Relaxed surfaces of BaTe2F10 (C2/c)

Miller indices refer to the conventional cell with roughly a = 17.2 Å, b = 4.8 Å, c = 10.2 Å, beta = 111.8°. A slab's termination, or an adsorbate's site, needn't be the most stable one. Unless it was free, the lattice is the bulk crystal's, which may come from another functional.

A (100) slab (4 Ba, 40 F and 8 Te atoms), relaxed in r2SCAN+rVV10:
52
Lattice="4.8293 0 0 0 10.1698 0 0 0 30.2668" pbc="T T F"
F 1.181 1.218 8.007
F 3.648 6.303 8.007
F 4.394 3.697 8.598
F 0.435 8.782 8.598
Te 2.724 4.759 8.678
Te 2.105 9.843 8.678
F 3.435 0.877 9.467
F 1.394 5.962 9.467
F 2.156 3.353 10.025
F 2.673 8.438 10.025
F 1.19 0.202 10.28
F 3.64 5.287 10.28
Ba 4.656 2.549 11.189
Ba 0.173 7.634 11.189
F 1.205 4.936 12.13
F 3.624 10.021 12.13
F 2.137 1.788 12.355
F 2.692 6.873 12.355
F 3.466 4.229 12.904
F 1.363 9.314 12.904
Te 2.667 0.362 13.716
Te 2.162 5.447 13.716
F 4.369 1.44 13.837
F 0.46 6.524 13.837
F 1.217 3.878 14.369
F 3.613 8.963 14.369
F 3.631 4.4 15.898
F 1.198 9.485 15.898
F 2.875 1.753 16.429
F 1.955 6.838 16.429
Te 4.577 2.831 16.551
Te 0.253 7.916 16.551
F 1.051 4.049 17.363
F 3.778 9.134 17.363
F 0.277 1.405 17.912
F 4.552 6.49 17.912
F 3.62 3.342 18.137
F 1.21 8.427 18.137
Ba 2.587 0.644 19.078
Ba 2.242 5.729 19.078
F 1.225 2.991 19.987
F 3.604 8.075 19.987
F 4.571 4.925 20.242
F 0.258 10.009 20.242
F 3.809 2.316 20.8
F 1.021 7.401 20.8
Te 0.31 3.519 21.588
Te 4.52 8.604 21.588
F 1.98 4.581 21.669
F 2.85 9.666 21.669
F 1.234 1.975 22.26
F 3.596 7.06 22.26

A (40-1) slab (6 Ba, 60 F and 12 Te atoms), relaxed in r2SCAN+rVV10:
78
Lattice="4.8293 0 0 2.4147 18.9197 0 0 0 30.496" pbc="T T F"
F 4.49 4.226 8.075
Te 2.845 5.23 8.585
F 3.825 6.877 8.652
F 2.239 3.38 9.154
F 6.275 18.554 9.685
F 1.512 5.993 9.786
F 4.087 17.37 9.851
F 5.319 9.046 10.143
Ba 4.726 2.269 10.228
F 3.733 5.002 10.268
F 2.175 1.119 10.641
Te 2.151 9.988 10.698
F 6.051 11.658 10.762
F 6.273 16.508 11.186
Te 5.206 18.102 11.203
F 2.716 8.114 11.278
F 1.277 4.076 11.82
F 3.48 10.697 11.942
F 4.411 0.221 11.991
Ba 5.051 6.953 12.027
F 3.516 3.112 12.319
F 4.452 13.581 12.34
F 6.056 9.745 12.359
F 2.748 5.744 12.787
Te 2.77 14.534 12.799
F 3.749 16.211 12.87
F 1.236 2.243 13.447
Te 2.195 3.926 13.515
F 2.18 12.705 13.466
F 3.635 8.622 13.893
F 5.313 4.856 14.002
F 6.273 15.346 13.998
Ba 4.668 11.525 14.248
F 1.369 7.679 14.296
F 5.272 18.309 14.389
F 3.657 14.356 14.503
Te 4.556 0.301 14.941
F 2.159 10.294 14.929
F 3.633 2.023 15.019
F 3.611 6.707 15.477
Te 2.688 8.429 15.555
F 2.671 17.356 15.567
F 6.002 13.294 15.993
F 4.387 9.341 16.107
F 1.045 1.051 16.2
Ba 4.991 16.125 16.248
F 1.931 3.874 16.494
F 3.386 12.304 16.498
F 3.609 0.109 16.603
Te 5.049 4.804 16.981
F 1.178 6.487 17.049
F 2.65 14.945 17.03
F 5.909 11.439 17.626
F 4.496 2.986 17.709
Te 2.06 13.116 17.697
F 3.603 17.905 18.137
F 3.728 5.619 18.177
F 5.207 14.069 18.156
Ba 2.193 1.777 18.469
F 2.833 8.51 18.505
F 6.179 16.953 18.554
F 1.138 4.654 18.676
F 4.528 0.616 19.218
Te 4.453 9.548 19.293
F 3.386 11.142 19.31
F 3.608 15.992 19.734
Te 2.678 17.663 19.798
F 5.069 7.611 19.855
F 3.511 3.728 20.228
Ba 2.517 6.462 20.268
F 4.34 18.604 20.353
F 5.572 10.28 20.645
F 0.903 2.737 20.71
F 3.383 9.096 20.811
F 5.005 5.35 21.342
F 3.419 1.853 21.844
Te 4.399 3.501 21.911
F 2.754 4.504 22.421

A (20-1) slab (4 Ba, 40 F and 8 Te atoms), relaxed in r2SCAN+rVV10:
52
Lattice="4.8293 0 0 2.4147 10.6125 0 0 0 30.1954" pbc="T T F"
F 4.385 1.94 7.71
F 1.664 3.201 8.159
F 2.205 8.116 8.507
F 1.689 0.77 8.893
F 4.755 6.931 9.121
Te 0.511 2.233 9.33
Te 5.378 8.862 9.343
F 4.664 4.215 9.439
Ba 2.401 5.508 9.659
F 6.4 10.292 10.155
F 2.015 2.946 10.552
F 6.237 7.937 10.806
F 4.041 9.057 10.752
F 5.958 5.39 11.908
F 3.729 6.474 11.862
F 0.522 1.152 12.297
F 3.714 4.143 12.643
F 5.164 10.408 12.973
Ba 2.673 9.06 13.112
Te 2.211 1.763 13.209
Te 4.666 5.676 13.356
F 5.205 7.633 13.393
F 1.29 3.287 13.994
F 2.954 6.308 14.174
F 1.247 0.869 14.61
F 3.522 1.865 14.67
F 3.722 8.747 15.526
F 5.997 9.744 15.585
F 4.29 4.305 16.021
F 5.954 7.326 16.202
F 2.039 2.98 16.802
Te 2.578 4.937 16.84
Te 5.033 8.85 16.986
Ba 4.571 1.553 17.084
F 2.08 0.204 17.223
F 3.53 6.47 17.552
F 6.722 9.46 17.898
F 3.515 4.139 18.333
F 1.286 5.222 18.287
F 3.203 1.556 19.444
F 1.007 2.676 19.39
F 5.229 7.666 19.644
F 0.844 0.321 20.04
Ba 4.843 5.105 20.536
F 2.58 6.398 20.756
Te 1.866 1.751 20.852
Te 6.733 8.379 20.865
F 2.489 3.682 21.074
F 5.555 9.842 21.303
F 5.039 2.497 21.688
F 5.58 7.411 22.036
F 2.859 8.673 22.486

A (31-1) slab (6 Ba, 60 F and 12 Te atoms), relaxed in r2SCAN+rVV10:
78
Lattice="10.8838 0 0 -5.436 9.8523 0 0 0 27.1126" pbc="T T F"
F -0.543 1.77 7.844
F 6.755 6.163 8.319
F -2.026 8.383 8.385
F 5.058 0.771 8.481
Te 3.123 0.471 8.706
F 7.851 1.087 8.957
F 8.924 3.24 9.271
F 4.449 4.924 9.349
Ba -1.615 5.904 9.419
F 0.543 7.702 9.515
F 1.463 0.025 9.618
Te 9.674 1.485 9.626
F 3.232 2.195 9.655
Te 5.576 6.366 9.92
F 0.198 2.66 10.305
F 2.892 7.373 10.308
F 6.672 4.835 10.351
F -1.631 9.784 10.417
F 0.854 5.538 10.597
Ba 5.983 2.041 10.746
F -3.598 7.192 10.715
F 1.251 9.376 11.212
Te 1.22 7.404 11.269
F 8.661 1.853 11.361
F -0.862 7.401 11.52
F -1.732 4.675 11.682
F 5.04 6.067 11.775
F 5.404 9.274 11.885
F 4.127 3.446 12.108
F 2.221 1.429 12.23
Te 2.084 3.383 12.244
F 6.85 3.563 12.817
Ba -2.782 8.712 12.835
F 2.327 5.234 13.025
F 3.158 8.149 13.049
F 4.904 0.877 13.058
F 0.386 3.194 13.178
F 7.586 5.857 13.196
Te -2.262 4.258 13.524
Te 4.417 9.528 13.589
F 7.205 0.739 13.935
F 5.452 7.928 13.917
F 2.687 3.056 14.054
F -1.004 5.637 14.064
F -0.172 8.551 14.088
F 0.74 0.37 14.296
Ba 4.937 5.073 14.278
Te 5.507 0.55 14.869
F 5.37 2.505 14.883
F 3.464 0.488 15.005
F 7.634 4.512 15.228
F -2.886 7.718 15.338
F 3.887 9.11 15.431
F 3.016 6.385 15.592
F -1.071 2.081 15.752
Te 0.935 6.381 15.844
F 0.904 4.409 15.9
Ba 1.608 1.893 16.366
F 5.753 6.593 16.397
F 1.301 8.247 16.515
F 3.785 4.001 16.696
F 7.392 1.274 16.807
F -0.737 6.412 16.805
F -4.518 8.951 16.761
Te -3.422 7.42 17.192
F 4.358 1.738 17.458
Te 8.8 2.448 17.486
F 6.128 3.908 17.495
F 1.611 6.084 17.598
Ba 3.77 7.881 17.694
F 9.55 0.694 17.841
F -2.294 8.862 17.764
F -0.261 2.846 18.156
Te 4.467 3.462 18.407
F 2.532 3.163 18.631
F 4.18 5.403 18.727
F 6.283 7.623 18.793
F 8.134 2.163 19.268

A (20-1) slab (4 Ba, 40 F and 8 Te atoms), relaxed in r2SCAN+rVV10 with the first 26 atoms held:
52
Lattice="4.8293 0 0 2.4147 10.6125 0 0 0 32.0575" pbc="T T F"
F 3.443 1.46 12.663
F 1.196 2.495 12.736
F 5.345 7.754 13.167
F 1.225 0.127 13.432
F 2.738 6.43 13.946
Te 2.177 1.65 14.14
Ba 5.032 5.014 14.113
Te 2.177 8.379 14.086
F 2.738 3.599 14.28
F 6.054 9.902 14.794
F 5.345 2.275 15.059
F 6.026 7.534 15.49
F 3.443 8.569 15.563
F 1.386 4.802 16.494
F 3.633 5.837 16.568
F 1.899 0.484 16.998
F 3.604 3.47 17.264
F 6.92 9.773 17.777
Te 5.067 1.109 17.917
Ba 4.627 8.357 17.945
Te 2.652 4.993 17.972
F 2.091 6.941 18.112
F 1.19 2.632 18.626
F 4.313 5.618 18.891
F 1.218 0.264 19.321
F 3.801 1.299 19.395
F 4.305 8.559 8.607
F 6.404 9.846 9.019
F 4.516 4.223 9.403
F 6.43 7.442 9.836
F 2.252 3.009 10.033
F 2.152 0.288 10.244
Te 5.25 8.916 10.222
Te 2.868 4.952 10.284
Ba 4.725 1.587 10.443
F 3.894 6.382 11.077
F 6.748 9.66 11.416
F 3.761 4.015 11.712
F 1.553 5.114 11.72
F 3.276 8.258 20.337
F 5.897 9.357 20.345
F 2.91 3.712 20.641
F 5.765 6.989 20.981
Ba 2.518 1.172 21.615
F 5.092 2.471 21.814
Te 4.409 4.455 21.835
Te 1.961 8.42 21.774
F 2.577 10.363 22.024
F 3.229 5.93 22.221
F 5.143 9.148 22.655
F 3.254 3.526 23.038
F 5.354 4.813 23.45

A (100) slab (6 Ba, 60 F and 12 Te atoms), relaxed in r2SCAN+rVV10 with the first 30 atoms held:
78
Lattice="4.8293 0 0 0 10.1698 0 0 0 38.2637" pbc="T T F"
F 1.225 3.901 14.37
F 3.604 8.986 14.37
F 3.64 4.377 15.897
F 1.19 9.461 15.897
F 2.931 1.739 16.445
F 1.899 6.823 16.445
Te 4.592 2.842 16.579
Te 0.237 7.927 16.579
F 1.028 4.08 17.407
F 3.801 9.165 17.407
F 0.324 1.455 17.955
F 4.506 6.54 17.955
F 3.611 3.344 18.138
F 1.218 8.429 18.138
Ba 2.617 0.65 19.132
Ba 2.212 5.735 19.132
F 1.218 3.042 20.126
F 3.611 8.126 20.126
F 4.506 4.931 20.309
F 0.324 10.016 20.309
F 3.801 2.306 20.857
F 1.028 7.39 20.857
Te 0.237 3.544 21.685
Te 4.592 8.629 21.685
F 1.899 4.647 21.818
F 2.931 9.732 21.818
F 1.19 2.009 22.367
F 3.64 7.094 22.367
F 3.604 2.485 23.894
F 1.225 7.57 23.894
F 1.178 1.233 8.004
F 3.652 6.318 8.004
F 4.396 3.711 8.597
F 0.434 8.796 8.597
Te 2.726 4.775 8.678
Te 2.103 9.86 8.678
F 3.432 0.893 9.468
F 1.397 5.978 9.468
F 2.158 3.371 10.025
F 2.672 8.456 10.025
F 1.186 0.219 10.278
F 3.643 5.304 10.278
Ba 4.656 2.569 11.188
Ba 0.174 7.654 11.188
F 1.209 4.954 12.129
F 3.621 10.039 12.129
F 2.137 1.807 12.35
F 2.693 6.892 12.35
F 3.47 4.25 12.9
F 1.36 9.335 12.9
Te 2.664 0.383 13.713
Te 2.165 5.468 13.713
F 4.365 1.459 13.835
F 0.465 6.544 13.835
F 0.465 4.927 24.429
F 4.365 10.012 24.429
Te 2.664 0.918 24.551
Te 2.165 6.003 24.551
F 1.36 2.136 25.364
F 3.47 7.221 25.364
F 2.693 4.579 25.913
F 2.137 9.664 25.913
F 3.621 1.432 26.135
F 1.209 6.517 26.135
Ba 0.174 3.817 27.075
Ba 4.656 8.902 27.075
F 1.186 1.082 27.985
F 3.643 6.167 27.985
F 2.672 3.015 28.239
F 2.158 8.1 28.239
F 3.432 0.408 28.796
F 1.397 5.493 28.796
Te 2.103 1.611 29.586
Te 2.726 6.696 29.586
F 0.434 2.675 29.667
F 4.396 7.76 29.667
F 1.178 0.068 30.259
F 3.652 5.153 30.259
